Relaxed structures from a DFT study of gaseous Me2O; name: dimethyl ether

They can include metastable forms and fragments. An ion may have rearranged or come apart. Learned potentials proposed many of the starting structures.

The cation of the molecule with SMILES COC (2 C, 6 H and 1 O atoms, charge +1, doublet), relaxed in ωB97X-D3(BJ):
9
pbc="F F F"
C 1.208 -0.055 0.197
O -0.117 -0.251 0.627
C -1.206 0.059 -0.209
H 1.267 0.334 -0.818
H 1.706 -1.029 0.33
H 1.662 0.609 0.951
H -1.838 0.744 0.379
H -1.785 -0.876 -0.288
H -0.896 0.463 -1.17
